Relaxed structures from a DFT study of P on Ge's site next to interstitial O in SiGe (F-43m)

They can include metastable forms and reference structures, such as a clean host or a free molecule. Learned potentials proposed many of the starting structures, and made any amorphous part.

A periodic cell (Ge127OPSi128, charge -1), relaxed in DD-r2SCAN (7.7% exact exchange):
257
Lattice="-11.0769 11.0769 11.0769 11.0769 -11.0769 11.0769 11.0769 11.0769 -11.0769" pbc="T T T"
Si 9.684 6.932 -6.925
Si 9.689 12.459 -6.925
Ge 8.308 5.541 -5.536
Ge 13.832 5.543 -5.538
Ge 5.539 8.31 -5.536
Ge 11.071 8.313 -5.538
Ge 8.304 11.077 -5.538
Ge 5.54 13.844 -5.54
Si 4.162 4.156 -4.152
Si 9.693 4.156 -4.15
Si 6.925 6.926 -4.15
Si 12.452 6.928 -4.152
Si 4.15 9.69 -4.151
Si 9.689 9.695 -4.151
Si 6.918 12.457 -4.152
Si 4.157 15.228 -4.154
Si 15.224 4.174 -4.15
Ge 2.781 2.777 -2.761
Ge 8.307 2.78 -2.758
Ge 5.542 5.541 -2.766
Ge 11.073 5.542 -2.761
Ge 16.617 5.534 -2.76
Ge 8.308 8.31 -2.763
Ge 13.841 8.306 -2.764
Ge 5.535 11.074 -2.764
Ge 2.768 13.847 -2.769
Ge 8.302 13.84 -2.765
Si 4.162 1.386 -1.381
Si 9.693 1.388 -1.382
Si 15.224 1.388 -1.364
Si 18.018 4.093 -1.445
Si 6.927 4.172 -1.366
Si 12.463 4.151 -1.387
Si 4.155 6.921 -1.383
Si 9.689 6.927 -1.372
Si 6.921 9.692 -1.377
Si 12.454 9.689 -1.376
Si 4.15 12.462 -1.381
Si 9.691 12.455 -1.383
Ge 2.777 0.004 0.005
Ge 8.308 0.002 0.003
Ge 13.832 0 0.006
Ge 19.393 0.006 -0.006
Ge 5.542 2.772 0.003
Ge 11.073 2.777 0.004
Ge 16.617 2.778 -0.004
Ge 2.766 5.537 -0.001
Ge 13.843 5.539 0.001
Ge 8.295 5.571 0.034
Ge 5.54 8.299 0.005
Ge 11.062 8.317 0.018
Ge 2.755 11.076 -0.005
Ge 8.316 11.071 0.007
Ge 5.536 13.857 -0.002
Ge 2.768 16.619 -0.003
Si 4.157 -1.385 1.387
Si 9.684 -1.387 1.394
Si 20.768 -1.378 1.383
Si 1.377 1.387 1.377
Si 6.925 1.388 1.388
Si 12.452 1.386 1.39
Si 17.998 1.385 1.377
Si 4.155 4.155 1.383
Si 9.69 4.166 1.389
Si 15.232 4.155 1.383
Si 1.386 6.926 1.387
Si 12.456 6.923 1.385
Si 6.941 6.983 1.445
Si -1.384 9.689 1.383
Si 4.147 9.689 1.365
Si 9.654 9.668 1.425
Si 1.37 12.468 1.376
Si 6.917 12.459 1.366
Si 4.14 15.23 1.386
Si 1.38 18.003 1.381
Ge 5.516 11.093 2.718
Ge 2.768 -2.77 2.768
Ge 8.302 -2.773 2.776
Ge 13.845 -2.771 2.769
Ge 19.379 -2.763 2.766
Ge 0.002 0 2.769
Ge 5.539 0.002 2.772
Ge 11.071 0 2.775
Ge 16.611 0.003 2.765
Ge 2.764 2.77 2.765
Ge 8.307 2.775 2.773
Ge 13.841 2.774 2.768
Ge 19.384 2.766 2.764
Ge -0.004 5.535 2.762
Ge 5.54 5.543 2.761
Ge 11.062 5.556 2.779
Ge 2.772 8.31 2.772
Ge 0.001 11.074 2.768
Ge 8.292 13.807 2.808
Ge -2.766 13.852 2.764
Ge 2.742 13.85 2.765
Ge -0.01 16.626 2.768
Ge 8.195 8.454 2.916
Si 9.654 6.963 4.13
Si 4.147 12.487 4.129
Si 1.37 15.24 4.148
Si 9.691 -4.156 4.161
Si 15.234 -4.151 4.154
Si 1.385 -1.384 4.155
Si 6.918 -1.387 4.159
Si 12.462 -1.384 4.155
Si 17.995 -1.38 4.152
Si 4.15 1.387 4.152
Si 9.689 1.387 4.157
Si 15.227 1.387 4.152
Si 1.375 4.149 4.153
Si -4.152 4.15 4.151
Si 6.921 4.162 4.154
Si 12.454 4.162 4.151
Si -1.384 6.921 4.151
Si 4.147 6.903 4.151
Si -4.148 9.688 4.15
Si 1.391 9.7 4.162
Si -1.382 12.464 4.151
Si -4.15 15.23 4.156
Si 4.15 17.996 4.154
Si 6.774 9.983 4.445
Ge 8.316 -5.545 5.545
Ge 13.854 -5.534 5.542
Ge 5.535 -2.774 5.542
Ge 11.079 -2.77 5.539
Ge 2.77 0 5.539
Ge 8.304 0 5.539
Ge 13.847 0 5.539
Ge -0.006 2.764 5.538
Ge 5.535 2.774 5.536
Ge 11.079 2.77 5.539
Ge -2.768 5.535 5.537
Ge 2.755 5.533 5.538
Ge 8.316 5.544 5.533
Ge 13.854 5.533 5.535
Ge -5.533 8.307 5.537
Ge 0.001 8.306 5.536
Ge 11.103 8.282 5.514
Ge -2.766 11.077 5.539
Ge 2.79 11.077 5.539
O 6.028 11.076 5.539
P 8.606 11.077 5.539
Ge -5.533 13.846 5.541
Ge 0.001 13.848 5.542
Ge 5.516 13.898 5.523
Ge 5.516 8.255 5.555
Si 6.774 12.17 6.632
Si 6.921 -4.162 6.924
Si 12.454 -4.162 6.926
Si 4.15 -1.387 6.926
Si 9.689 -1.387 6.921
Si 1.385 1.384 6.923
Si 6.918 1.386 6.919
Si 12.462 1.384 6.923
Si -1.392 4.145 6.925
Si 4.15 4.157 6.924
Si 9.691 4.155 6.917
Si -4.15 6.923 6.922
Si 1.37 6.914 6.93
Si 6.917 6.904 6.921
Si 12.475 6.917 6.923
Si -6.915 9.692 6.923
Si -1.381 9.689 6.926
Si 4.147 9.666 6.949
Si 9.786 9.7 6.915
Si -4.148 12.465 6.927
Si 1.391 12.454 6.916
Ge 8.195 13.7 8.162
Ge 11.062 -5.556 8.298
Ge 8.307 -2.775 8.305
Ge 13.841 -2.774 8.309
Ge 0.002 0 8.309
Ge 5.539 -0.002 8.306
Ge 11.071 -0.001 8.303
Ge 2.768 2.769 8.309
Ge 8.302 2.773 8.302
Ge -5.536 5.542 8.305
Ge -0.01 5.528 8.31
Ge 5.535 5.536 8.319
Ge 11.075 5.542 8.302
Ge -8.301 8.309 8.307
Ge -2.766 8.302 8.314
Ge 2.742 8.303 8.313
Ge 8.291 8.346 8.27
Ge -5.533 11.079 8.308
Ge 0.001 11.08 8.31
Ge 2.772 13.843 8.305
Ge 5.516 11.061 8.36
Si 12.456 -6.923 9.693
Si 4.155 -4.156 9.694
Si 9.689 -4.166 9.689
Si 6.925 -1.388 9.689
Si 12.452 -1.386 9.688
Si 4.157 1.384 9.69
Si 9.684 1.387 9.684
Si -4.157 4.156 9.691
Si 1.38 4.151 9.697
Si 6.92 4.152 9.695
Si 12.457 4.158 9.69
Si -6.921 6.924 9.691
Si -1.388 6.91 9.706
Si 4.14 6.924 9.692
Si 9.689 6.952 9.663
Si -9.679 9.693 9.699
Si -4.15 9.694 9.692
Si 1.37 9.686 9.702
Si 6.917 9.694 9.711
Si 9.654 12.486 9.653
Ge 8.295 -5.572 11.044
Ge 11.062 -8.318 11.059
Ge 5.542 -2.773 11.075
Ge 11.073 -2.777 11.074
Ge 2.777 -0.004 11.072
Ge 8.308 -0.002 11.074
Ge -0.002 2.763 11.081
Ge 5.541 2.766 11.081
Ge 11.067 2.771 11.067
Ge -2.771 5.52 11.095
Ge 2.768 5.535 11.081
Ge 8.306 5.556 11.059
Ge -5.536 8.311 11.074
Ge -0.01 8.306 11.088
Ge 5.535 8.296 11.08
Ge 11.075 8.314 11.073
Si 6.927 -4.172 12.444
Si 9.689 4.167 12.449
Si 9.689 -6.927 12.45
Si 4.162 -1.387 12.459
Si 1.398 1.384 12.455
Si 6.927 1.383 12.462
Si -1.388 4.124 12.491
Si 4.156 4.152 12.463
Si -4.157 6.925 12.459
Si 1.38 6.919 12.465
Si 6.92 6.921 12.464
Si 4.15 9.692 12.458
Ge 5.542 -5.541 13.843
Ge 2.781 -2.777 13.839
Ge 8.307 -2.78 13.836
Ge 0.027 -0.025 13.821
Ge 5.544 -0.002 13.846
Ge 2.775 2.768 13.848
Ge -5.541 5.541 13.835
Ge 5.541 5.535 13.85
Ge -0.002 5.534 13.853
Si 4.162 -4.157 15.229
Si 1.407 -1.39 15.225
Si -1.29 1.376 15.239
Si 4.162 1.384 15.231
Si -4.16 4.172 15.233
Si 1.398 4.16 15.232
Ge 2.78 0 16.616
Ge 0.027 2.795 16.641
Si 1.407 1.39 18.006
Si -1.423 4.114 18.025
Ge 0.027 0.025 19.411

A periodic cell (Ge127OPSi128, charge +1), relaxed in r2SCAN:
257
Lattice="-11.0934 11.0934 11.0934 11.0934 -11.0934 11.0934 11.0934 11.0934 -11.0934" pbc="T T T"
Ge 8.321 8.324 -8.319
Ge 11.092 11.092 -8.322
Si 9.685 12.475 -6.954
Si 9.704 6.932 -6.934
Si 6.935 9.706 -6.929
Si 12.478 9.703 -6.936
Ge 13.868 5.549 -5.542
Ge 11.094 8.318 -5.545
Ge 8.324 11.091 -5.541
Ge 5.544 13.861 -5.544
Si 9.706 4.163 -4.16
Si 15.255 4.167 -4.151
Si 6.932 6.932 -4.162
Si 12.483 6.936 -4.156
Si 4.159 9.705 -4.159
Si 9.714 9.703 -4.151
Si 6.932 12.476 -4.158
Si 4.159 15.247 -4.156
Ge 8.326 2.779 -2.766
Ge 13.876 2.777 -2.762
Ge 5.55 5.535 -2.784
Ge 11.094 5.55 -2.773
Ge 2.775 8.316 -2.776
Ge 8.32 8.317 -2.773
Ge 5.546 11.09 -2.772
Ge 2.771 13.862 -2.769
Ge 8.317 13.861 -2.771
Ge 5.542 16.624 -2.757
Ge 2.768 19.407 -2.764
Si 4.159 1.388 -1.382
Si 9.707 1.39 -1.381
Si 15.257 1.385 -1.384
Si 6.936 4.163 -1.384
Si 12.48 4.163 -1.386
Si 4.162 6.925 -1.394
Si 9.713 6.938 -1.385
Si 1.388 9.702 -1.385
Si 6.934 9.704 -1.387
Si 4.161 12.477 -1.386
Si 9.706 12.476 -1.386
Si 6.935 15.244 -1.377
Si 1.387 15.25 -1.383
Si 4.159 18.023 -1.38
Ge 2.774 -0.002 0.003
Ge 8.307 0.014 0.003
Ge 13.865 0.002 0.001
Ge 0.003 2.77 -0.003
Ge 5.547 2.776 0.002
Ge 11.096 2.777 0.004
Ge 16.641 2.772 -0.003
Ge 2.783 5.536 -0.003
Ge 13.869 5.548 0.003
Ge 8.326 5.551 0.001
Ge 0.026 8.29 -0.003
Ge 5.549 8.314 -0.005
Ge 11.103 8.329 0.002
Ge 2.776 11.09 -0.001
Ge 8.32 11.091 0.001
Ge 0.006 13.86 0.007
Ge 5.545 13.862 0.005
Ge 2.771 16.636 0.005
Ge -0.001 19.411 0.002
Si 4.157 -1.39 1.39
Si 9.685 -1.366 1.392
Si 15.251 -1.384 1.389
Si 1.386 1.385 1.386
Si 6.928 1.395 1.391
Si 12.48 1.387 1.388
Si 18.022 1.383 1.378
Si 4.163 4.157 1.388
Si 9.715 4.169 1.388
Si 15.252 4.155 1.385
Si 1.403 6.917 1.388
Si 6.936 6.934 1.386
Si 12.496 6.948 1.386
Si -1.335 9.661 1.405
Si 4.164 9.705 1.382
Si 9.709 9.707 1.387
Si 1.395 12.475 1.392
Si 6.934 12.479 1.388
Si 4.161 15.253 1.389
Si 1.378 18.016 1.388
Si -1.387 20.8 1.385
Ge 13.862 -2.769 2.775
Ge 5.547 -0.002 2.774
Ge 11.092 0.003 2.775
Ge 16.64 -0.001 2.776
Ge 2.772 2.773 2.771
Ge 8.325 2.779 2.774
Ge 13.867 2.771 2.776
Ge 19.401 2.771 2.76
Ge -0.003 5.545 2.768
Ge 5.55 5.547 2.771
Ge 16.637 5.538 2.775
Ge 11.105 5.557 2.777
Ge -2.766 8.3 2.773
Ge 2.78 8.318 2.768
Ge 8.322 8.32 2.774
Ge 0.022 11.083 2.784
Ge 5.547 11.095 2.771
Ge -2.733 13.828 2.846
Ge 2.776 13.868 2.777
Ge -0.014 16.626 2.777
Ge 2.767 19.406 2.773
Si 4.159 -4.16 4.162
Si 6.935 -1.39 4.161
Si 12.478 -1.384 4.164
Si 4.157 1.385 4.158
Si 9.707 1.389 4.16
Si 15.25 1.384 4.164
Si 1.38 4.159 4.154
Si 6.935 4.162 4.159
Si 12.48 4.156 4.162
Si 18.021 4.152 4.159
Si -1.385 6.923 4.175
Si 4.164 6.938 4.152
Si 9.707 6.932 4.162
Si 15.251 6.917 4.166
Si -4.148 9.626 4.241
Si 1.402 9.699 4.167
Si 6.936 9.713 4.154
Si 12.474 9.707 4.16
Si -1.335 12.462 4.206
Si 4.164 12.485 4.162
Si 1.388 15.252 4.164
Ge 8.321 -5.547 5.55
Ge 5.545 -2.772 5.547
Ge 11.094 -2.775 5.549
Ge 16.639 -2.773 5.546
Ge 2.769 -0.001 5.542
Ge 8.321 -0.001 5.543
Ge -0.037 2.776 5.512
Ge 5.543 2.776 5.54
Ge 11.092 2.771 5.549
Ge -2.783 5.537 5.548
Ge 2.766 5.559 5.53
Ge 0.003 8.32 5.547
Ge 5.545 8.332 5.535
Ge 2.78 11.099 5.549
Ge 8.322 11.093 5.547
Ge -5.521 13.846 5.539
Ge -2.779 16.64 5.54
Ge 13.86 0 5.554
Ge 8.319 5.544 5.551
Ge 13.861 5.538 5.553
Ge -5.569 8.271 5.596
Ge 11.092 8.316 5.551
Ge -2.766 11.094 5.566
Ge 0.026 13.869 5.577
Ge 5.549 13.872 5.553
Si 6.932 -4.157 6.935
Si 12.483 -4.164 6.931
Si 4.162 -1.383 6.934
Si 9.704 -1.386 6.934
Si 1.33 1.381 6.879
Si 6.932 1.39 6.923
Si 12.471 1.385 6.944
Si -1.399 4.155 6.929
Si 4.147 4.172 6.908
Si 9.709 4.155 6.938
Si 1.384 6.935 6.932
Si 12.478 6.93 6.937
Si 6.932 6.951 6.916
Si -6.935 9.701 6.95
Si -1.385 9.692 6.944
Si 4.164 9.715 6.929
Si 9.707 9.705 6.935
Si 6.936 12.481 6.933
Si -4.156 6.908 6.959
Si -4.152 12.475 6.952
Si 1.403 12.479 6.95
Ge 2.675 2.805 8.222
Ge 5.55 -5.536 8.332
Ge 11.094 -5.547 8.317
Ge 2.78 -2.768 8.325
Ge 8.315 -2.767 8.32
Ge 0.012 -0.002 8.333
Ge 5.544 0.019 8.316
Ge 11.08 -0.003 8.334
Ge 8.321 2.76 8.321
Ge 11.093 5.542 8.325
Ge -0.026 5.56 8.307
Ge 5.528 5.578 8.289
Ge -2.783 8.319 8.33
Ge 2.766 8.337 8.308
Ge 8.319 8.316 8.323
Ge -5.549 11.092 8.329
Ge -0.003 11.099 8.322
Ge 5.55 11.096 8.32
Ge -8.318 13.863 8.319
Si 4.049 1.425 9.568
Si 6.936 -6.936 9.704
Si 12.48 -6.934 9.704
Si 9.706 -4.16 9.704
Si 4.159 -4.146 9.724
Si 1.421 -1.38 9.732
Si 6.931 -1.376 9.713
Si 9.694 1.383 9.738
Si 1.353 4.179 9.688
Si 6.955 4.212 9.655
Si -1.399 6.938 9.712
Si 9.709 6.929 9.712
Si 4.147 6.959 9.695
Si -9.707 9.705 9.711
Si -4.165 9.708 9.715
Si 1.38 9.713 9.708
Si 6.935 9.708 9.705
Ge 5.24 3.048 10.819
Ge 8.326 -5.554 11.088
Ge 5.572 -2.766 11.114
Ge 8.361 -0.072 11.132
Ge 2.817 0.047 11.11
Ge -0.007 2.78 11.087
Ge -2.776 5.545 11.099
Ge 8.321 5.546 11.107
Ge 2.675 5.645 11.062
Ge -5.549 8.317 11.099
Ge 5.543 8.327 11.091
Ge -0.037 8.355 11.091
Ge 8.325 11.093 11.088
O 5.795 1.837 12.029
Si 4.049 4.299 12.442
Si 9.707 -6.939 12.476
Si 6.941 -4.178 12.485
Si 4.219 -1.356 12.526
Si 1.382 1.394 12.473
Si 9.694 4.128 12.484
Si -1.388 4.16 12.484
Si -4.161 6.932 12.485
Si 6.932 6.944 12.477
Si 1.33 6.988 12.486
Si 7.053 1.14 12.726
Ge 2.817 2.757 13.82
Ge 5.544 5.551 13.848
Ge 2.792 -2.757 13.884
Ge 0.002 0.003 13.864
Ge -2.774 2.772 13.869
Ge -5.547 5.546 13.87
Ge 0.012 5.534 13.868
Ge -2.769 8.315 13.869
P 5.608 -0.147 14.014
Si 4.219 1.341 15.223
Si 1.421 4.135 15.247
Si 6.93 4.153 15.243
Si -1.385 1.386 15.253
Si -4.159 4.161 15.256
Si -1.379 6.924 15.258
Si 4.162 6.932 15.25
Ge 2.792 -0.017 16.624
Ge 0.009 2.771 16.632
Ge 2.78 5.542 16.635
Si 1.403 1.388 18.012
Si 4.159 4.143 18.013
Si -1.38 4.159 18.022
Ge 0.012 -0.004 19.403
Ge -2.767 2.773 19.409
Si -1.379 1.385 20.792

A periodic cell (Ge127OPSi128, charge -1), relaxed in r2SCAN:
257
Lattice="-11.0934 11.0934 11.0934 11.0934 -11.0934 11.0934 11.0934 11.0934 -11.0934" pbc="T T T"
Si 9.699 6.942 -6.935
Si 9.703 12.477 -6.935
Ge 8.321 5.55 -5.544
Ge 13.853 5.551 -5.546
Ge 5.548 8.322 -5.545
Ge 11.088 8.325 -5.546
Ge 8.316 11.093 -5.546
Ge 5.548 13.864 -5.548
Si 4.169 4.163 -4.158
Si 9.707 4.162 -4.156
Si 15.247 4.179 -4.156
Si 6.935 6.937 -4.157
Si 12.471 6.938 -4.158
Si 4.156 9.704 -4.157
Si 9.703 9.709 -4.158
Si 6.928 12.475 -4.158
Si 4.163 15.251 -4.16
Ge 2.785 2.781 -2.765
Ge 8.319 2.784 -2.762
Ge 5.55 5.549 -2.77
Ge 16.642 5.542 -2.764
Ge 11.089 5.55 -2.765
Ge 8.32 8.323 -2.767
Ge 13.862 8.319 -2.768
Ge 5.543 11.09 -2.769
Ge 2.772 13.868 -2.773
Ge 8.314 13.86 -2.77
Si 4.169 1.388 -1.384
Si 9.707 1.389 -1.384
Si 15.246 1.39 -1.365
Si 18.044 4.099 -1.447
Si 6.938 4.178 -1.368
Si 12.482 4.157 -1.389
Si 4.161 6.932 -1.384
Si 9.704 6.937 -1.374
Si 6.931 9.706 -1.379
Si 12.473 9.704 -1.379
Si 4.156 12.48 -1.383
Si 9.705 12.473 -1.385
Ge 2.781 0.004 0.005
Ge 8.321 0.002 0.004
Ge 13.851 0 0.006
Ge 19.422 0.006 -0.006
Ge 5.55 2.776 0.003
Ge 11.089 2.781 0.004
Ge 16.642 2.782 -0.004
Ge 2.77 5.546 0
Ge 13.863 5.547 0.001
Ge 8.308 5.58 0.034
Ge 5.549 8.311 0.005
Ge 11.078 8.33 0.018
Ge 2.759 11.093 -0.004
Ge 8.329 11.087 0.007
Ge 5.544 13.878 -0.003
Ge 2.771 16.643 -0.003
Si 4.163 -1.386 1.389
Si 9.699 -1.389 1.396
Si 20.799 -1.38 1.385
Si 1.38 1.389 1.379
Si 6.935 1.39 1.391
Si 12.47 1.388 1.392
Si 18.024 1.387 1.379
Si 4.161 4.161 1.386
Si 9.704 4.172 1.391
Si 15.254 4.161 1.386
Si 1.389 6.936 1.39
Si 12.474 6.933 1.387
Si 6.951 6.994 1.448
Si -1.386 9.703 1.385
Si 4.153 9.703 1.368
Si 9.669 9.682 1.427
Si 1.372 12.486 1.378
Si 6.927 12.478 1.368
Si 4.146 15.253 1.388
Si 1.382 18.03 1.382
Ge 5.524 11.109 2.722
Ge 2.772 -2.774 2.772
Ge 8.314 -2.777 2.78
Ge 13.866 -2.775 2.773
Ge 19.408 -2.767 2.77
Ge 0.002 0 2.773
Ge 5.548 0.001 2.776
Ge 11.087 0 2.779
Ge 16.636 0.003 2.769
Ge 2.768 2.774 2.769
Ge 8.32 2.779 2.777
Ge 13.861 2.778 2.772
Ge 19.413 2.77 2.768
Ge -0.004 5.543 2.766
Ge 5.548 5.551 2.765
Ge 11.078 5.565 2.784
Ge 2.776 8.322 2.777
Ge 0.001 11.09 2.772
Ge 8.304 13.828 2.812
Ge 2.746 13.871 2.769
Ge -0.01 16.65 2.772
Ge 8.207 8.467 2.92
Si 9.668 6.973 4.136
Si 4.153 12.506 4.135
Si 9.706 -4.162 4.167
Si 15.257 -4.157 4.16
Si 1.387 -1.386 4.161
Si 6.928 -1.389 4.165
Si 12.48 -1.387 4.161
Si 18.021 -1.382 4.158
Si 4.156 1.389 4.158
Si 9.703 1.388 4.163
Si 15.249 1.389 4.158
Si -4.158 4.156 4.157
Si 1.377 4.154 4.159
Si 6.931 4.167 4.16
Si 12.473 4.168 4.157
Si -1.386 6.931 4.158
Si 4.153 6.912 4.158
Si -4.155 9.703 4.156
Si 1.393 9.714 4.168
Si -1.384 12.483 4.158
Si -4.156 15.253 4.162
Si 1.372 15.262 4.154
Si 4.156 18.023 4.16
Si 6.785 9.998 4.451
Ge 11.095 -2.774 5.547
Ge 2.774 0 5.547
Ge 8.317 0 5.547
Ge 13.868 0 5.547
Ge -0.006 2.767 5.547
Ge 5.543 2.777 5.544
Ge 11.095 2.774 5.547
Ge -2.773 5.543 5.545
Ge 2.758 5.541 5.547
Ge 13.874 5.542 5.543
Ge 8.329 5.552 5.541
Ge -5.541 8.32 5.545
Ge 0.001 8.318 5.544
Ge 11.12 8.295 5.522
Ge -2.77 11.093 5.547
Ge 2.794 11.093 5.547
O 6.035 11.092 5.549
P 8.619 11.095 5.546
Ge -5.541 13.867 5.549
Ge 5.524 13.919 5.531
Ge 8.329 -5.553 5.553
Ge 13.875 -5.542 5.551
Ge 5.543 -2.778 5.55
Ge 5.524 8.267 5.562
Ge 0 13.868 5.55
Si 6.786 12.19 6.643
Si 6.931 -4.168 6.934
Si 12.473 -4.168 6.937
Si 4.157 -1.389 6.936
Si 9.703 -1.389 6.931
Si 1.387 1.386 6.933
Si 6.928 1.388 6.929
Si 12.48 1.386 6.933
Si -1.395 4.151 6.936
Si 4.156 4.163 6.934
Si 9.706 4.161 6.927
Si -4.157 6.933 6.932
Si 1.372 6.924 6.941
Si 6.927 6.914 6.931
Si 12.493 6.927 6.933
Si -6.925 9.707 6.933
Si -1.384 9.704 6.936
Si 9.801 9.716 6.925
Si -4.155 12.484 6.938
Si 1.393 12.472 6.926
Si 4.153 9.681 6.96
Ge 8.208 13.72 8.174
Ge 11.079 -5.564 8.311
Ge 8.32 -2.78 8.318
Ge 13.862 -2.778 8.322
Ge 0.002 0 8.321
Ge 5.548 -0.002 8.318
Ge 11.088 -0.001 8.316
Ge 2.772 2.773 8.322
Ge 8.314 2.777 8.314
Ge -5.544 5.55 8.317
Ge -0.011 5.536 8.322
Ge 5.544 5.544 8.331
Ge 11.091 5.551 8.314
Ge -8.314 8.321 8.319
Ge -2.77 8.314 8.326
Ge 2.746 8.315 8.325
Ge 8.303 8.36 8.281
Ge -5.541 11.095 8.32
Ge 0 11.096 8.322
Ge 2.776 13.863 8.318
Ge 5.524 11.078 8.373
Si 12.474 -6.933 9.707
Si 4.161 -4.162 9.709
Si 9.704 -4.172 9.703
Si 6.936 -1.39 9.704
Si 12.471 -1.388 9.703
Si 4.164 1.386 9.704
Si 9.699 1.389 9.698
Si -4.163 4.162 9.705
Si 1.382 4.157 9.711
Si 6.93 4.158 9.709
Si 12.475 4.164 9.704
Si -6.931 6.935 9.705
Si -1.39 6.92 9.72
Si 4.146 6.934 9.706
Si 9.703 6.963 9.677
Si -9.694 9.707 9.713
Si -4.156 9.708 9.707
Si 1.371 9.7 9.716
Si 6.927 9.709 9.726
Si 9.668 12.504 9.667
Ge 11.078 -8.33 11.076
Ge 8.308 -5.58 11.061
Ge 5.55 -2.777 11.091
Ge 11.089 -2.781 11.09
Ge 2.781 -0.004 11.088
Ge 8.321 -0.002 11.091
Ge -0.002 2.767 11.098
Ge 5.549 2.77 11.097
Ge 11.083 2.775 11.083
Ge -2.775 5.528 11.112
Ge 2.772 5.543 11.097
Ge 8.318 5.565 11.075
Ge -5.544 8.323 11.09
Ge -0.011 8.318 11.104
Ge 5.543 8.309 11.096
Ge 11.091 8.326 11.089
Si 9.704 -6.937 12.469
Si 6.938 -4.178 12.463
Si 4.169 -1.389 12.478
Si 1.4 1.386 12.473
Si 6.937 1.385 12.481
Si -1.39 4.13 12.51
Si 4.162 4.158 12.482
Si 9.704 4.173 12.467
Si -4.163 6.935 12.478
Si 1.382 6.929 12.483
Si 6.93 6.931 12.482
Si 4.156 9.707 12.477
Ge 0.027 -0.025 13.841
Ge 5.55 -5.549 13.864
Ge 2.785 -2.781 13.86
Ge 8.319 -2.784 13.857
Ge 5.552 -0.002 13.867
Ge 2.78 2.772 13.868
Ge 8.323 2.779 13.861
Ge -5.55 5.549 13.855
Ge -0.002 5.543 13.873
Ge 5.549 5.543 13.87
Si 1.409 -1.392 15.248
Si 4.168 -4.163 15.252
Si -1.291 1.379 15.262
Si 4.168 1.386 15.254
Si -4.166 4.179 15.255
Si 1.4 4.167 15.254
Ge 2.784 0 16.64
Ge 0.027 2.8 16.665
Si 1.41 1.393 18.033
Si -1.424 4.12 18.052
Ge 0.027 0.025 19.439
